Relaxed structures: Fd-3m LuRh2(111) on Fm-3m Au(111)

1 cell of LuRh2(111) on 3 of Au(111), with [1-10] along [1-21]; the film is strained by −3.6% and −3.6% in the plane and +3.1% along its normal. The learned potential PET-MAD placed the film on the substrate, for up to three pairs of terminations. DFT then relaxed up to 6 Å on each side of the interface, with the rest of the substrate held and the rest of the film rigid, and the same atoms of each slab alone.

The interface (15 Au, 6 Lu and 12 Rh atoms), relaxed in r2SCAN+rVV10:
33
Lattice="0 5.0357 0 -4.361 -2.5178 0 0 0 36" pbc="T T F"
Au -4.359 -0.842 6.535
Au -2.906 1.676 6.535
Au -1.452 4.194 6.535
Au -2.907 -0.004 8.963
Au -1.454 2.514 8.963
Au 0 5.032 8.963
Au -2.907 -1.679 11.334
Au -1.454 0.839 11.334
Au 0 3.357 11.334
Au -1.439 -0.827 13.701
Au -2.882 1.665 13.703
Au -0.005 1.667 13.708
Au -2.958 -0.025 16.119
Au -4.283 2.451 16.138
Au -1.412 2.59 16.124
Lu -1.445 0.849 18.276
Rh -2.89 3.362 18.413
Lu -4.354 0.847 19.164
Rh -4.343 -1.654 20.716
Rh -2.166 -0.419 20.718
Rh -2.19 2.116 20.741
Lu -4.349 0.846 22.389
Rh -1.441 0.839 22.909
Lu -2.893 3.361 23.515
Rh -2.885 0.838 25.132
Rh -0.714 2.093 25.128
Rh -0.715 4.619 25.126
Lu -2.895 3.355 26.807
Rh -4.348 0.836 27.28
Lu -1.441 0.839 28.114
Rh -3.616 -0.422 29.413
Rh -3.612 2.111 29.393
Rh -1.444 3.359 29.41

The strained slab of Fd-3m LuRh2(111) alone (6 Lu and 12 Rh atoms), relaxed in r2SCAN+rVV10:
18
Lattice="0 5.0357 0 -4.361 -2.5178 0 0 0 25.6" pbc="T T F"
Lu -1.413 0.838 7.015
Rh -2.946 -1.652 7.508
Lu -4.296 0.828 8.319
Rh -2.08 2.049 9.633
Rh -2.074 -0.461 9.759
Rh -4.233 -1.694 9.905
Lu -4.316 0.837 11.484
Rh -1.461 0.855 11.958
Lu -2.894 -1.67 12.573
Rh -0.716 -0.411 14.184
Rh -2.886 0.844 14.19
Rh -0.715 2.098 14.185
Lu -2.895 3.36 15.864
Rh -4.348 0.842 16.338
Lu -1.441 0.844 17.172
Rh -3.617 -0.416 18.471
Rh -3.612 2.117 18.451
Rh -1.444 3.364 18.468

The interface (15 Au, 6 Lu and 12 Rh atoms), relaxed in r2SCAN+rVV10:
33
Lattice="0 5.0357 0 -4.361 -2.5178 0 0 0 38.4" pbc="T T F"
Au -4.359 -0.842 7.598
Au -2.906 1.676 7.598
Au -1.452 4.194 7.598
Au -2.907 -0.004 10.026
Au -1.454 2.514 10.026
Au 0 5.032 10.026
Au -2.907 -1.679 12.397
Au -1.454 0.839 12.397
Au 0 3.357 12.397
Au -4.349 -0.882 14.757
Au -2.922 1.689 14.761
Au -1.408 4.211 14.754
Au -2.899 -0.01 17.019
Au -1.444 2.526 17.01
Au -4.352 -2.508 17.753
Rh -4.316 0.179 19.404
Rh -2.021 1.175 19.371
Rh -2.309 3.69 19.428
Lu -4.358 2.516 20.805
Rh -1.437 2.5 21.554
Lu -2.898 -0.011 22.076
Rh -0.71 1.239 23.723
Rh -2.903 2.494 23.716
Rh -0.716 3.77 23.715
Lu -2.892 -0.016 25.322
Rh -4.346 2.503 25.915
Lu -1.439 2.501 26.405
Rh -3.609 -1.275 28.093
Rh -1.446 -0.018 28.092
Rh -3.617 1.228 28.087
Lu -1.44 2.493 29.54
Rh -2.896 -0.021 30.329
Lu -4.349 2.497 30.749

The strained slab of Fd-3m LuRh2(111) alone (6 Lu and 12 Rh atoms), relaxed in r2SCAN+rVV10:
18
Lattice="0 5.0357 0 -4.361 -2.5178 0 0 0 25.6" pbc="T T F"
Rh -2.18 -1.254 7.138
Rh -4.348 -0.003 7.143
Rh -2.179 1.253 7.148
Lu -4.36 2.511 8.394
Rh -1.454 2.513 9.284
Lu -2.904 -0.001 9.752
Rh -0.716 1.248 11.428
Rh -2.913 2.517 11.437
Rh -0.717 3.786 11.423
Lu -2.903 0.002 13.034
Rh -4.356 -2.515 13.626
Lu -1.449 2.518 14.117
Rh -3.619 -1.257 15.805
Rh -1.457 0 15.804
Rh -3.628 1.246 15.799
Lu -1.45 2.511 17.252
Rh -2.906 -0.003 18.041
Lu -4.359 2.514 18.461

The interface (15 Au, 6 Lu and 12 Rh atoms), relaxed in r2SCAN+rVV10:
33
Lattice="0 5.0357 0 -4.361 -2.5178 0 0 0 38.4" pbc="T T F"
Au -4.359 -0.842 7.003
Au -2.906 1.676 7.003
Au -1.452 4.194 7.003
Au -2.907 -0.004 9.431
Au -1.454 2.514 9.431
Au 0 5.032 9.431
Au -2.907 -1.679 11.802
Au -1.454 0.839 11.802
Au 0 3.357 11.802
Au -4.344 -0.765 14.138
Au -2.82 1.607 14.192
Au -1.513 4.122 14.197
Au -4.331 2.489 16.227
Au -2.802 -1.136 18.004
Au -1.362 1.374 18.032
Lu -4.253 1.339 18.793
Rh -2.056 2.6 20.364
Rh -2.084 0.075 20.489
Rh -4.221 -1.2 20.673
Lu -4.338 1.36 22.081
Rh -1.495 1.4 22.664
Lu -2.918 -1.136 23.262
Rh -0.772 0.145 24.851
Rh -2.951 1.405 24.85
Rh -0.77 2.663 24.851
Lu -2.954 -1.117 26.491
Rh -0.044 3.921 27.042
Lu -1.501 1.4 27.641
Rh -3.673 0.144 29.227
Rh -3.692 2.662 29.235
Rh -1.503 3.901 29.221
Lu -1.501 1.397 30.896
Rh -2.948 -1.117 31.369

The strained slab of Fd-3m LuRh2(111) alone (6 Lu and 12 Rh atoms), relaxed in r2SCAN+rVV10:
18
Lattice="0 5.0357 0 -4.361 -2.5178 0 0 0 25.6" pbc="T T F"
Lu -4.289 1.22 6.661
Rh -2.146 2.457 7.854
Rh -4.221 -1.179 8.203
Rh -2.006 -0.068 8.168
Lu -4.29 1.333 9.771
Rh -1.428 1.383 10.243
Lu -2.858 -1.159 10.886
Rh -2.886 1.384 12.45
Rh -0.707 0.125 12.451
Rh -0.704 2.643 12.451
Lu -2.889 -1.138 14.091
Rh -4.34 1.382 14.642
Lu -1.435 1.379 15.241
Rh -3.608 0.123 16.827
Rh -3.626 2.642 16.835
Rh -1.438 3.881 16.821
Lu -1.436 1.376 18.496
Rh -2.883 -1.138 18.968
